Relaxed structures from a DFT study of the etch step (*O)2SiF2 + MeOH(g) → (*O)SiF2(OCH3) + *OH (MeOH breaking the Si-O back bond; once the site has reacted with 1 HF) on amorphous SiO2 with 4.1 OH per nm²

They can include metastable forms, forms that only their symmetry keeps from distorting, and reference structures, such as a clean host or a free molecule. Many lattices were held, and may come from another functional. Learned potentials proposed many of the starting structures, and made any amorphous part.

A slab (1 C, 2 F, 16 H, 60 O and 29 Si atoms), relaxed in r2SCAN+rVV10 with the first 34 atoms held:
108
Lattice="12.0481 0 0 -0.1842 12.0409 0 0 0 27.5" pbc="T T F"
H 6.495 8.504 6
H 1.397 2.37 6.221
H 5.891 4.253 6.189
H 11.44 11.547 6.235
O 0.269 11.591 6.618
O 0.771 2.226 6.933
O 8.161 3.645 7.092
H 10.633 4.226 7.212
Si 6.606 3.958 7.436
Si 6.571 8.685 7.449
Si 0.771 0.764 7.654
O 7.192 10.182 7.743
H 2.94 4.14 7.884
Si 9.444 3.98 8.027
O 5.941 2.668 8.148
O 7.549 7.546 8.092
O 5.076 8.57 8.086
O 2.237 0.405 8.21
O 6.488 5.182 8.481
O 9.145 0.083 8.704
O 11.695 0.874 8.784
O 9.067 5.368 8.81
O 3.884 10.753 8.875
O 9.703 2.679 8.951
Si 7.654 6.183 8.968
Si 7.948 10.878 9
Si 3.326 0.06 9.347
Si 10.2 1.178 9.301
Si 4.285 9.267 9.312
O 8.806 9.659 9.647
O 2.968 8.441 9.835
O 6.863 11.426 10.101
O 5.329 9.28 10.562
O 2.308 11.819 10.685
Si 2.946 4.26 9.354
O 2.965 5.86 9.488
Si 5.353 2.517 9.649
O 4.483 1.148 9.661
O 4.317 3.699 10.004
O 1.715 3.569 10.196
O 7.361 6.479 10.527
Si 2.872 7.016 10.582
O 6.607 2.661 10.656
O 10.248 1.019 10.902
Si 9.295 9.544 11.19
O 1.461 6.783 11.349
O 10.857 9.885 11.353
O 4.178 7.025 11.558
Si 1.279 3.226 11.735
Si 7.167 11.55 11.711
O 11.722 3.013 11.82
O 9.015 8.072 11.766
Si 4.995 8.398 11.909
Si 7.503 2.575 12.01
O 9.055 3.116 11.956
Si 7.703 7.143 11.952
O 8.439 10.616 12.046
Si 10.37 2.145 12.065
Si 2.069 0.262 12.158
O 7.709 0.985 12.203
O 2.055 1.887 12.26
O 0.386 11.758 12.347
O 6.441 8.018 12.5
O 1.674 4.508 12.679
Si 11.674 10.371 12.655
Si 1.217 6.068 12.782
O 6.001 11.111 12.759
O 4.01 9.217 12.891
O 0.645 9.175 13.032
O 8.03 6.061 13.087
O 6.69 3.263 13.209
O 11.735 6.147 13.336
O 2.825 11.601 13.281
O 10.427 1.381 13.482
O 2.05 7.012 13.836
H 7.159 3.76 13.902
O 10.688 10.746 13.886
Si 3.449 10.271 13.978
Si 1.306 8.401 14.302
Si 6.147 11.071 14.391
Si 10.582 0.174 14.547
Si 8.234 6.261 14.695
Si 11.276 6.57 14.86
O 9.713 6.903 14.921
O 2.366 9.467 14.908
O 7.174 9.909 14.889
O 4.664 10.731 14.938
O 6.785 0.457 15.01
H 8.082 10.234 15.018
H 7.064 8.124 15.177
O 8.05 4.778 15.329
O 0.105 7.9 15.28
O 7.111 7.173 15.384
O 9.023 11.977 15.369
O 11.826 0.628 15.493
H 8.8 4.202 15.502
F 8.884 2.307 15.764
Si 8.024 0.961 15.947
H 0.294 4.892 15.937
O 11.493 5.337 15.895
H 0.037 0.024 16.194
H 5.719 2.033 16.228
O 6.605 2.339 16.449
F 7.974 0.507 17.468
H 6.027 4.043 17.473
C 6.627 3.149 17.639
H 7.663 3.44 17.792
H 6.271 2.575 18.496

A slab (1 C, 2 F, 16 H, 60 O and 29 Si atoms), relaxed in r2SCAN+rVV10 with the first 34 atoms held:
108
Lattice="12.0481 0 0 -0.1842 12.0409 0 0 0 27.5" pbc="T T F"
H 6.495 8.504 6
H 1.397 2.37 6.221
H 5.891 4.253 6.189
H 11.44 11.547 6.235
O 0.269 11.591 6.618
O 0.771 2.226 6.933
O 8.161 3.645 7.092
H 10.633 4.226 7.212
Si 6.606 3.958 7.436
Si 6.571 8.685 7.449
Si 0.771 0.764 7.654
O 7.192 10.182 7.743
H 2.94 4.14 7.884
Si 9.444 3.98 8.027
O 5.941 2.668 8.148
O 7.549 7.546 8.092
O 5.076 8.57 8.086
O 2.237 0.405 8.21
O 6.488 5.182 8.481
O 9.145 0.083 8.704
O 11.695 0.874 8.784
O 9.067 5.368 8.81
O 3.884 10.753 8.875
O 9.703 2.679 8.951
Si 7.654 6.183 8.968
Si 7.948 10.878 9
Si 3.326 0.06 9.347
Si 10.2 1.178 9.301
Si 4.285 9.267 9.312
O 8.806 9.659 9.647
O 2.968 8.441 9.835
O 6.863 11.426 10.101
O 5.329 9.28 10.562
O 2.308 11.819 10.685
Si 2.956 4.27 9.348
O 2.979 5.868 9.487
Si 5.349 2.517 9.649
O 4.48 1.151 9.659
O 4.325 3.708 10.001
O 1.726 3.578 10.18
O 7.338 6.472 10.524
Si 2.873 7.02 10.585
O 6.583 2.656 10.687
O 10.274 1.049 10.906
Si 9.26 9.518 11.199
O 1.454 6.793 11.339
O 10.803 9.913 11.402
O 4.173 7.033 11.568
Si 1.289 3.25 11.72
O 9.017 8.029 11.75
Si 7.142 11.526 11.712
O 11.724 3.087 11.772
O 9.041 3.153 11.897
Si 4.991 8.408 11.92
Si 10.38 2.218 12.028
Si 7.531 2.529 11.996
Si 7.688 7.126 11.951
O 7.796 0.949 12.148
O 8.353 10.527 12.072
Si 2.052 0.27 12.152
O 2.035 1.896 12.245
O 0.36 11.781 12.325
O 6.439 8.016 12.508
O 1.705 4.524 12.664
Si 11.62 10.426 12.69
O 5.938 11.196 12.749
Si 1.222 6.077 12.775
O 4.005 9.232 12.894
O 8.009 6.025 13.071
O 0.559 9.214 13.097
O 6.759 3.052 13.317
O 11.743 6.125 13.337
O 2.789 11.599 13.279
O 10.441 1.527 13.483
O 2.037 7.045 13.818
H 7.246 3.632 13.945
O 10.644 10.899 13.91
Si 3.433 10.281 13.985
Si 1.275 8.412 14.319
H 6.566 1.473 14.37
Si 6.076 11.253 14.399
Si 10.755 0.363 14.546
Si 8.261 6.146 14.674
O 6.627 0.686 14.941
Si 11.31 6.508 14.879
O 9.733 6.771 14.948
O 2.347 9.472 14.909
O 4.63 10.763 14.944
O 7.161 10.169 14.952
H 8.07 10.488 15.015
O 8.103 4.592 15.125
O 0.094 0.789 15.272
O 0.097 7.865 15.302
H 7.124 8.004 15.271
O 7.158 7.048 15.423
O 9.52 0.287 15.601
H 8.568 4.118 15.827
O 11.598 5.284 15.903
H 0.386 0.296 16.043
H 0.45 4.991 16.061
O 8.31 2.38 16.833
Si 8.964 0.91 16.972
H 6.287 1.992 17.164
H 6.776 3.704 17.152
C 7.055 2.702 17.473
F 7.747 11.949 17.608
F 10.188 0.99 17.971
H 7.171 2.684 18.56

A slab (1 C, 2 F, 16 H, 60 O and 29 Si atoms), relaxed in r2SCAN+rVV10 with the first 34 atoms held:
108
Lattice="12.0481 0 0 -0.1842 12.0409 0 0 0 27.5" pbc="T T F"
H 6.495 8.504 6
H 1.397 2.37 6.221
H 5.891 4.253 6.189
H 11.44 11.547 6.235
O 0.269 11.591 6.618
O 0.771 2.226 6.933
O 8.161 3.645 7.092
H 10.633 4.226 7.212
Si 6.606 3.958 7.436
Si 6.571 8.685 7.449
Si 0.771 0.764 7.654
O 7.192 10.182 7.743
H 2.94 4.14 7.884
Si 9.444 3.98 8.027
O 5.941 2.668 8.148
O 7.549 7.546 8.092
O 5.076 8.57 8.086
O 2.237 0.405 8.21
O 6.488 5.182 8.481
O 9.145 0.083 8.704
O 11.695 0.874 8.784
O 9.067 5.368 8.81
O 3.884 10.753 8.875
O 9.703 2.679 8.951
Si 7.654 6.183 8.968
Si 7.948 10.878 9
Si 3.326 0.06 9.347
Si 10.2 1.178 9.301
Si 4.285 9.267 9.312
O 8.806 9.659 9.647
O 2.968 8.441 9.835
O 6.863 11.426 10.101
O 5.329 9.28 10.562
O 2.308 11.819 10.685
Si 2.962 4.274 9.345
O 2.983 5.872 9.479
Si 5.349 2.515 9.646
O 4.477 1.151 9.658
O 4.321 3.704 10.004
O 1.723 3.589 10.178
O 7.352 6.473 10.524
O 6.598 2.646 10.65
Si 2.87 7.018 10.584
O 10.264 1.037 10.905
Si 9.273 9.534 11.198
O 1.455 6.754 11.339
O 10.817 9.911 11.41
O 4.166 7.032 11.57
Si 1.277 3.233 11.701
Si 7.158 11.563 11.709
O 11.72 3.063 11.772
O 9.007 8.057 11.766
O 9.04 3.156 11.881
Si 4.994 8.402 11.915
Si 10.359 2.207 12.031
Si 7.507 2.576 11.993
Si 7.698 7.121 11.954
O 8.382 10.569 12.072
Si 2.063 0.26 12.159
O 7.76 0.989 12.175
O 2.037 1.895 12.254
O 0.373 11.776 12.331
O 6.437 7.997 12.502
O 1.688 4.494 12.692
Si 11.632 10.423 12.707
Si 1.213 6.072 12.791
O 5.98 11.166 12.756
O 4.024 9.238 12.894
O 8.041 6.03 13.07
O 0.578 9.213 13.102
O 6.698 3.248 13.197
O 2.814 11.602 13.286
O 11.744 6.098 13.363
O 10.406 1.52 13.485
O 2.041 7.04 13.817
H 7.211 3.655 13.921
O 10.651 10.895 13.916
Si 3.443 10.275 13.994
Si 1.28 8.409 14.336
H 1.516 3.557 14.394
H 8.007 9.814 14.354
Si 6.15 11.031 14.381
Si 10.758 0.359 14.562
Si 8.292 6.137 14.674
O 7.143 9.798 14.79
Si 11.295 6.512 14.905
O 9.725 6.867 14.922
O 2.372 9.457 14.913
O 4.668 10.739 14.946
O 6.918 0.35 15.042
O 8.268 4.564 15.087
O 0.108 0.685 15.289
H 0.437 1.604 15.288
O 1.25 3.267 15.282
O 0.099 7.867 15.305
H 7.052 7.893 15.351
O 7.137 6.933 15.46
O 9.529 0.29 15.618
H 3.111 2.406 15.697
H 0.141 4.586 15.743
O 11.562 5.311 15.938
H 8.356 4.261 15.995
Si 8.067 0.657 16.127
C 2.45 3.186 16.081
H 2.971 4.146 16.085
F 7.985 2.192 16.486
H 2.138 2.936 17.093
F 7.592 11.915 17.457

A slab (1 C, 2 F, 16 H, 60 O and 29 Si atoms), relaxed in r2SCAN+rVV10 with the first 34 atoms held:
108
Lattice="12.0481 0 0 -0.1842 12.0409 0 0 0 27.5" pbc="T T F"
H 6.495 8.504 6
H 1.397 2.37 6.221
H 5.891 4.253 6.189
H 11.44 11.547 6.235
O 0.269 11.591 6.618
O 0.771 2.226 6.933
O 8.161 3.645 7.092
H 10.633 4.226 7.212
Si 6.606 3.958 7.436
Si 6.571 8.685 7.449
Si 0.771 0.764 7.654
O 7.192 10.182 7.743
H 2.94 4.14 7.884
Si 9.444 3.98 8.027
O 5.941 2.668 8.148
O 7.549 7.546 8.092
O 5.076 8.57 8.086
O 2.237 0.405 8.21
O 6.488 5.182 8.481
O 9.145 0.083 8.704
O 11.695 0.874 8.784
O 9.067 5.368 8.81
O 3.884 10.753 8.875
O 9.703 2.679 8.951
Si 7.654 6.183 8.968
Si 7.948 10.878 9
Si 3.326 0.06 9.347
Si 10.2 1.178 9.301
Si 4.285 9.267 9.312
O 8.806 9.659 9.647
O 2.968 8.441 9.835
O 6.863 11.426 10.101
O 5.329 9.28 10.562
O 2.308 11.819 10.685
Si 2.95 4.255 9.351
O 2.941 5.854 9.503
Si 5.351 2.516 9.648
O 4.479 1.15 9.66
O 4.328 3.709 10.001
O 1.728 3.525 10.166
O 7.351 6.474 10.524
Si 2.853 7.02 10.587
O 6.606 2.632 10.653
O 10.27 1.037 10.907
Si 9.269 9.527 11.195
O 1.436 6.828 11.349
O 10.816 9.907 11.383
O 4.164 7.025 11.559
Si 1.298 3.24 11.719
Si 7.154 11.559 11.707
O 11.735 3.062 11.789
O 9.004 8.053 11.771
O 9.054 3.141 11.907
Si 4.988 8.392 11.909
Si 10.384 2.204 12.036
Si 7.516 2.566 11.997
Si 7.692 7.117 11.955
O 8.373 10.557 12.075
Si 2.064 0.265 12.157
O 7.771 0.977 12.187
O 2.046 1.889 12.263
O 0.373 11.771 12.349
O 6.433 7.998 12.502
O 1.74 4.543 12.599
Si 11.639 10.402 12.677
O 5.964 11.172 12.747
Si 1.221 6.076 12.775
O 4.014 9.227 12.889
O 8.03 6.025 13.071
O 0.585 9.204 13.082
O 6.707 3.236 13.202
O 11.751 6.103 13.349
O 2.807 11.596 13.287
O 10.45 1.491 13.491
O 2.047 7.038 13.818
H 7.216 3.656 13.922
O 10.63 10.845 13.886
Si 3.43 10.263 13.984
H 7.956 9.801 14.244
Si 1.276 8.395 14.323
Si 6.121 11.036 14.371
Si 10.678 0.293 14.533
H 2.968 2.657 14.705
Si 8.3 6.143 14.672
O 7.148 9.83 14.775
Si 11.305 6.501 14.893
O 9.733 6.867 14.904
O 2.347 9.466 14.91
O 4.65 10.72 14.945
O 6.845 0.367 15.05
O 8.267 4.573 15.098
O 1.024 3.263 15.167
O 0 0.676 15.348
H 0.682 2.359 15.278
H 2.772 4.299 15.349
O 0.087 7.878 15.292
H 7.074 7.911 15.349
C 2.429 3.268 15.436
O 7.153 6.952 15.461
O 9.45 0.218 15.577
H 0.099 4.535 15.677
O 11.596 5.318 15.929
H 8.365 4.287 16.009
H 0.25 0.108 16.083
Si 8.009 0.646 16.117
H 2.641 2.908 16.448
F 7.999 2.182 16.47
F 7.55 11.92 17.459

A slab (1 C, 2 F, 16 H, 60 O and 29 Si atoms), relaxed in r2SCAN+rVV10 with the first 34 atoms held:
108
Lattice="12.0481 0 0 -0.1842 12.0409 0 0 0 27.5" pbc="T T F"
H 6.495 8.504 6
H 1.397 2.37 6.221
H 5.891 4.253 6.189
H 11.44 11.547 6.235
O 0.269 11.591 6.618
O 0.771 2.226 6.933
O 8.161 3.645 7.092
H 10.633 4.226 7.212
Si 6.606 3.958 7.436
Si 6.571 8.685 7.449
Si 0.771 0.764 7.654
O 7.192 10.182 7.743
H 2.94 4.14 7.884
Si 9.444 3.98 8.027
O 5.941 2.668 8.148
O 7.549 7.546 8.092
O 5.076 8.57 8.086
O 2.237 0.405 8.21
O 6.488 5.182 8.481
O 9.145 0.083 8.704
O 11.695 0.874 8.784
O 9.067 5.368 8.81
O 3.884 10.753 8.875
O 9.703 2.679 8.951
Si 7.654 6.183 8.968
Si 7.948 10.878 9
Si 3.326 0.06 9.347
Si 10.2 1.178 9.301
Si 4.285 9.267 9.312
O 8.806 9.659 9.647
O 2.968 8.441 9.835
O 6.863 11.426 10.101
O 5.329 9.28 10.562
O 2.308 11.819 10.685
Si 2.955 4.265 9.349
O 2.973 5.864 9.488
Si 5.349 2.515 9.645
O 4.478 1.149 9.658
O 4.323 3.704 10.003
O 1.724 3.568 10.179
O 7.352 6.47 10.525
Si 2.866 7.018 10.583
O 6.6 2.639 10.65
O 10.263 1.037 10.906
Si 9.27 9.529 11.197
O 1.448 6.786 11.336
O 10.814 9.906 11.4
O 4.164 7.031 11.568
Si 1.28 3.241 11.715
Si 7.155 11.56 11.708
O 11.72 3.064 11.776
O 9.006 8.052 11.769
O 9.04 3.151 11.89
Si 4.992 8.399 11.913
Si 10.364 2.206 12.034
Si 7.509 2.569 11.993
Si 7.695 7.117 11.955
O 8.372 10.557 12.074
Si 2.057 0.262 12.157
O 7.765 0.982 12.178
O 2.034 1.893 12.26
O 0.367 11.775 12.327
O 6.435 7.995 12.502
O 1.693 4.517 12.662
Si 11.628 10.419 12.696
Si 1.213 6.075 12.775
O 5.973 11.171 12.755
O 4.026 9.235 12.898
O 8.036 6.027 13.075
O 0.576 9.216 13.1
O 6.693 3.237 13.197
O 11.735 6.12 13.332
O 2.805 11.598 13.285
O 10.415 1.515 13.489
O 2.035 7.04 13.814
H 7.205 3.644 13.921
O 10.631 10.883 13.898
Si 3.436 10.273 13.991
Si 1.276 8.406 14.329
H 7.976 9.796 14.301
Si 6.138 11.031 14.378
Si 10.75 0.34 14.553
H 2.72 2.97 14.55
Si 8.288 6.128 14.677
O 7.136 9.799 14.781
Si 11.299 6.508 14.877
O 9.727 6.843 14.933
O 2.366 9.454 14.913
O 4.657 10.743 14.948
O 6.906 0.347 15.049
O 8.251 4.556 15.095
O 0.107 0.611 15.289
O 0.092 7.864 15.298
H 7.053 7.892 15.345
H 0.416 1.524 15.447
O 7.14 6.934 15.467
O 9.524 0.295 15.615
C 2.631 2.982 15.633
H 0.206 4.602 15.696
O 1.215 3.064 15.931
O 11.592 5.288 15.888
H 3.052 2.062 16.044
H 3.156 3.853 16.032
H 8.35 4.256 16.001
Si 8.06 0.648 16.127
F 7.974 2.179 16.506
H 1.113 3.04 16.89
F 7.597 11.898 17.456

A slab (1 C, 2 F, 16 H, 60 O and 29 Si atoms), relaxed in r2SCAN+rVV10 with the first 34 atoms held:
108
Lattice="12.0481 0 0 -0.1842 12.0409 0 0 0 27.5" pbc="T T F"
H 6.495 8.504 6
H 1.397 2.37 6.221
H 5.891 4.253 6.189
H 11.44 11.547 6.235
O 0.269 11.591 6.618
O 0.771 2.226 6.933
O 8.161 3.645 7.092
H 10.633 4.226 7.212
Si 6.606 3.958 7.436
Si 6.571 8.685 7.449
Si 0.771 0.764 7.654
O 7.192 10.182 7.743
H 2.94 4.14 7.884
Si 9.444 3.98 8.027
O 5.941 2.668 8.148
O 7.549 7.546 8.092
O 5.076 8.57 8.086
O 2.237 0.405 8.21
O 6.488 5.182 8.481
O 9.145 0.083 8.704
O 11.695 0.874 8.784
O 9.067 5.368 8.81
O 3.884 10.753 8.875
O 9.703 2.679 8.951
Si 7.654 6.183 8.968
Si 7.948 10.878 9
Si 3.326 0.06 9.347
Si 10.2 1.178 9.301
Si 4.285 9.267 9.312
O 8.806 9.659 9.647
O 2.968 8.441 9.835
O 6.863 11.426 10.101
O 5.329 9.28 10.562
O 2.308 11.819 10.685
Si 2.955 4.267 9.35
O 2.972 5.866 9.489
Si 5.347 2.515 9.645
O 4.481 1.149 9.653
O 4.326 3.708 10.002
O 1.728 3.573 10.184
O 7.35 6.467 10.525
O 6.605 2.651 10.647
Si 2.864 7.019 10.585
O 10.264 1.034 10.905
Si 9.265 9.528 11.198
O 1.447 6.79 11.341
O 10.812 9.893 11.399
O 4.164 7.033 11.569
Si 1.288 3.239 11.722
Si 7.149 11.562 11.708
O 11.724 3.073 11.773
O 9.003 8.05 11.768
O 9.064 3.154 11.879
Si 4.991 8.401 11.917
Si 10.385 2.202 12.03
Si 7.539 2.572 11.965
Si 7.691 7.118 11.952
O 8.369 10.559 12.074
Si 2.047 0.261 12.154
O 7.766 0.987 12.176
O 2.014 1.884 12.25
O 0.342 11.784 12.304
O 6.437 7.998 12.501
O 1.695 4.519 12.666
Si 11.63 10.42 12.685
O 5.964 11.185 12.747
Si 1.211 6.071 12.777
O 4.033 9.226 12.916
O 8.029 6.026 13.073
O 0.579 9.221 13.105
O 6.757 3.265 13.191
O 11.733 6.126 13.342
O 2.72 11.529 13.286
O 10.424 1.505 13.485
H 5.354 2.263 13.653
O 4.603 1.657 13.775
O 2.032 7.033 13.819
H 7.283 3.682 13.906
O 10.636 10.876 13.897
Si 3.425 10.265 14
H 7.909 9.82 14.243
Si 1.28 8.403 14.327
Si 6.099 11.086 14.375
Si 10.728 0.334 14.547
H 3.534 3.195 14.702
Si 8.264 6.146 14.676
O 7.099 9.843 14.773
C 3.855 2.158 14.87
Si 11.291 6.522 14.88
O 9.718 6.823 14.937
O 2.367 9.435 14.936
H 2.962 1.539 14.98
O 4.629 10.769 14.955
O 6.905 0.376 15.066
O 8.197 4.575 15.102
O 0.067 0.744 15.284
O 0.093 7.868 15.303
H 7.045 7.941 15.315
O 7.132 6.983 15.449
O 9.518 0.258 15.622
H 4.428 2.111 15.807
O 11.556 5.301 15.912
H 0.344 0.224 16.043
H 8.283 4.262 16.006
Si 8.061 0.647 16.143
H 0.401 4.977 16.052
F 8.013 2.183 16.513
F 7.597 11.91 17.478

A slab (1 C, 2 F, 16 H, 60 O and 29 Si atoms), relaxed in r2SCAN+rVV10 with the first 34 atoms held:
108
Lattice="12.0481 0 0 -0.1842 12.0409 0 0 0 27.5" pbc="T T F"
H 6.495 8.504 6
H 1.397 2.37 6.221
H 5.891 4.253 6.189
H 11.44 11.547 6.235
O 0.269 11.591 6.618
O 0.771 2.226 6.933
O 8.161 3.645 7.092
H 10.633 4.226 7.212
Si 6.606 3.958 7.436
Si 6.571 8.685 7.449
Si 0.771 0.764 7.654
O 7.192 10.182 7.743
H 2.94 4.14 7.884
Si 9.444 3.98 8.027
O 5.941 2.668 8.148
O 7.549 7.546 8.092
O 5.076 8.57 8.086
O 2.237 0.405 8.21
O 6.488 5.182 8.481
O 9.145 0.083 8.704
O 11.695 0.874 8.784
O 9.067 5.368 8.81
O 3.884 10.753 8.875
O 9.703 2.679 8.951
Si 7.654 6.183 8.968
Si 7.948 10.878 9
Si 3.326 0.06 9.347
Si 10.2 1.178 9.301
Si 4.285 9.267 9.312
O 8.806 9.659 9.647
O 2.968 8.441 9.835
O 6.863 11.426 10.101
O 5.329 9.28 10.562
O 2.308 11.819 10.685
Si 2.955 4.27 9.348
O 2.977 5.868 9.488
Si 5.348 2.517 9.649
O 4.48 1.15 9.659
O 4.324 3.709 10.001
O 1.725 3.578 10.18
O 7.337 6.473 10.523
Si 2.873 7.02 10.586
O 6.581 2.658 10.687
O 10.275 1.048 10.905
Si 9.262 9.519 11.199
O 1.454 6.794 11.341
O 10.803 9.914 11.406
O 4.173 7.033 11.568
Si 1.289 3.25 11.72
O 9.016 8.03 11.749
Si 7.142 11.524 11.711
O 11.724 3.087 11.772
O 9.041 3.153 11.892
Si 4.99 8.409 11.92
Si 10.38 2.219 12.027
Si 7.531 2.529 11.994
Si 7.687 7.128 11.95
O 7.794 0.949 12.147
O 8.355 10.528 12.072
Si 2.054 0.27 12.153
O 2.035 1.897 12.245
O 0.362 11.782 12.331
O 6.438 8.016 12.509
O 1.705 4.525 12.663
Si 11.619 10.428 12.696
O 5.94 11.19 12.748
Si 1.224 6.078 12.778
O 4.003 9.233 12.892
O 8.007 6.026 13.068
O 0.556 9.216 13.104
O 6.765 3.053 13.318
O 11.747 6.126 13.343
O 2.793 11.601 13.279
O 10.439 1.528 13.482
O 2.04 7.047 13.819
H 7.268 3.625 13.941
O 10.641 10.904 13.913
Si 3.435 10.282 13.986
Si 1.278 8.413 14.323
H 6.574 1.463 14.367
Si 6.082 11.242 14.398
Si 10.745 0.367 14.551
Si 8.274 6.137 14.668
O 6.637 0.675 14.937
Si 11.308 6.516 14.881
O 9.733 6.796 14.933
O 2.351 9.472 14.911
O 4.635 10.758 14.944
O 7.163 10.155 14.95
H 8.076 10.464 14.998
O 8.162 4.574 15.094
O 0.08 0.794 15.286
O 0.104 7.865 15.309
H 7.116 7.965 15.304
O 7.159 7.007 15.44
O 9.506 0.291 15.601
H 8.572 4.114 15.837
O 11.575 5.292 15.911
H 0.337 0.333 16.089
H 0.424 5.004 16.092
O 8.259 2.385 16.806
H 6.627 3.625 16.904
Si 8.933 0.927 16.959
H 6.253 1.9 17.124
C 6.961 2.694 17.361
F 7.732 11.957 17.607
F 10.156 1.044 17.956
H 7.041 2.823 18.442

A slab (1 C, 2 F, 16 H, 60 O and 29 Si atoms), relaxed in r2SCAN+rVV10 with the first 34 atoms held:
108
Lattice="12.0481 0 0 -0.1842 12.0409 0 0 0 27.5" pbc="T T F"
H 6.495 8.504 6
H 1.397 2.37 6.221
H 5.891 4.253 6.189
H 11.44 11.547 6.235
O 0.269 11.591 6.618
O 0.771 2.226 6.933
O 8.161 3.645 7.092
H 10.633 4.226 7.212
Si 6.606 3.958 7.436
Si 6.571 8.685 7.449
Si 0.771 0.764 7.654
O 7.192 10.182 7.743
H 2.94 4.14 7.884
Si 9.444 3.98 8.027
O 5.941 2.668 8.148
O 7.549 7.546 8.092
O 5.076 8.57 8.086
O 2.237 0.405 8.21
O 6.488 5.182 8.481
O 9.145 0.083 8.704
O 11.695 0.874 8.784
O 9.067 5.368 8.81
O 3.884 10.753 8.875
O 9.703 2.679 8.951
Si 7.654 6.183 8.968
Si 7.948 10.878 9
Si 3.326 0.06 9.347
Si 10.2 1.178 9.301
Si 4.285 9.267 9.312
O 8.806 9.659 9.647
O 2.968 8.441 9.835
O 6.863 11.426 10.101
O 5.329 9.28 10.562
O 2.308 11.819 10.685
Si 2.954 4.259 9.352
O 2.967 5.859 9.485
Si 5.354 2.514 9.648
O 4.481 1.149 9.66
O 4.326 3.703 10.005
O 1.727 3.559 10.189
O 7.369 6.473 10.535
O 6.616 2.647 10.644
Si 2.872 7.014 10.58
O 10.256 1.018 10.903
Si 9.284 9.549 11.192
O 1.461 6.78 11.346
O 10.845 9.893 11.347
O 4.181 7.02 11.553
Si 1.295 3.22 11.73
Si 7.157 11.556 11.715
O 11.738 3.015 11.806
O 9.016 8.074 11.769
O 9.07 3.123 11.92
Si 4.989 8.399 11.907
Si 7.524 2.577 11.989
Si 7.702 7.15 11.956
Si 10.383 2.156 12.055
O 8.415 10.606 12.05
Si 2.07 0.261 12.158
O 7.719 0.99 12.207
O 2.065 1.884 12.261
O 0.383 11.761 12.325
O 6.437 8.027 12.5
Si 11.674 10.374 12.641
O 1.696 4.503 12.668
Si 1.217 6.054 12.775
O 5.971 11.153 12.76
O 3.986 9.211 12.875
O 0.638 9.171 13.015
O 8.034 6.096 13.121
O 6.734 3.307 13.18
O 11.735 6.113 13.331
O 2.812 11.589 13.285
O 10.423 1.421 13.491
H 7.232 3.861 13.802
O 2.037 7.004 13.833
O 10.702 10.771 13.878
Si 3.425 10.25 13.976
Si 1.281 8.39 14.29
Si 6.06 11.226 14.395
Si 10.717 0.218 14.531
Si 8.202 6.337 14.726
O 6.408 0.727 14.894
Si 11.323 6.496 14.881
O 2.339 9.453 14.904
O 4.639 10.685 14.941
O 9.748 6.707 15.011
O 7.246 10.305 14.998
H 7.283 8.391 15.184
H 8.086 10.783 15.191
O 0.021 0.678 15.313
O 0.074 7.89 15.257
O 7.822 4.889 15.386
O 7.219 7.436 15.361
O 9.265 12.03 15.525
H 6.966 4.846 15.825
H 9.017 0.779 15.913
O 11.707 5.304 15.912
H 0.357 0.09 15.994
F 5.666 3.026 15.964
H 0.578 5.04 15.999
Si 6.435 1.664 16.178
O 7.982 1.972 16.537
H 9.269 3.409 17.243
F 5.718 0.982 17.406
C 8.444 2.805 17.617
H 7.648 3.466 17.968
H 8.775 2.166 18.437

A slab (1 C, 2 F, 16 H, 60 O and 29 Si atoms), relaxed in r2SCAN+rVV10 with the first 34 atoms held:
108
Lattice="12.0481 0 0 -0.1842 12.0409 0 0 0 27.5" pbc="T T F"
H 6.495 8.504 6
H 1.397 2.37 6.221
H 5.891 4.253 6.189
H 11.44 11.547 6.235
O 0.269 11.591 6.618
O 0.771 2.226 6.933
O 8.161 3.645 7.092
H 10.633 4.226 7.212
Si 6.606 3.958 7.436
Si 6.571 8.685 7.449
Si 0.771 0.764 7.654
O 7.192 10.182 7.743
H 2.94 4.14 7.884
Si 9.444 3.98 8.027
O 5.941 2.668 8.148
O 7.549 7.546 8.092
O 5.076 8.57 8.086
O 2.237 0.405 8.21
O 6.488 5.182 8.481
O 9.145 0.083 8.704
O 11.695 0.874 8.784
O 9.067 5.368 8.81
O 3.884 10.753 8.875
O 9.703 2.679 8.951
Si 7.654 6.183 8.968
Si 7.948 10.878 9
Si 3.326 0.06 9.347
Si 10.2 1.178 9.301
Si 4.285 9.267 9.312
O 8.806 9.659 9.647
O 2.968 8.441 9.835
O 6.863 11.426 10.101
O 5.329 9.28 10.562
O 2.308 11.819 10.685
Si 2.965 4.263 9.354
O 2.986 5.863 9.49
Si 5.357 2.509 9.641
O 4.482 1.147 9.661
O 4.338 3.703 10.01
O 1.739 3.567 10.189
O 7.352 6.457 10.539
O 6.648 2.63 10.599
Si 2.869 7.016 10.586
O 10.263 1.006 10.902
Si 9.268 9.536 11.202
O 1.46 6.777 11.347
O 10.831 9.863 11.377
O 4.173 7.033 11.567
Si 1.305 3.234 11.731
Si 7.154 11.568 11.715
O 11.748 3.02 11.791
O 8.98 8.059 11.779
Si 7.552 2.584 11.945
O 9.094 3.127 11.852
Si 4.972 8.417 11.914
Si 10.399 2.16 12.039
Si 7.661 7.146 11.961
O 8.406 10.609 12.05
Si 2.06 0.266 12.154
O 7.708 1.006 12.226
O 2.064 1.888 12.255
O 0.373 11.759 12.311
O 6.42 8.046 12.506
O 1.699 4.513 12.67
Si 11.666 10.376 12.657
Si 1.233 6.067 12.794
O 5.964 11.179 12.758
O 3.985 9.245 12.878
O 6.818 3.388 13.135
O 7.912 6.062 13.144
O 0.636 9.187 13.052
H 7.074 4.326 13.166
O 2.798 11.609 13.29
O 11.755 6.147 13.351
O 10.414 1.448 13.486
O 2.074 7.032 13.817
O 10.692 10.8 13.882
Si 3.427 10.281 13.984
Si 1.317 8.4 14.309
Si 6.056 11.274 14.393
Si 10.708 0.247 14.532
Si 8.243 6.44 14.723
O 9.722 7.085 14.765
O 6.406 0.786 14.869
Si 11.258 6.616 14.85
O 2.362 9.473 14.92
O 4.638 10.738 14.943
O 7.233 10.352 15.005
H 7.203 8.401 15.195
H 8.08 10.816 15.195
O 0.007 0.717 15.314
O 0.138 7.89 15.301
O 7.165 7.442 15.359
O 9.442 0.01 15.525
H 7.507 4.464 15.497
O 8.287 5.032 15.537
F 5.906 3.205 15.808
O 11.44 5.427 15.932
H 0.359 0.129 15.987
H 9.011 0.765 15.974
H 10.676 4.851 16.045
Si 6.395 1.741 16.14
O 7.906 1.841 16.723
F 5.424 1.219 17.265
H 8.174 3.625 17.765
C 8.249 2.549 17.93
H 9.278 2.289 18.175
H 7.593 2.243 18.748
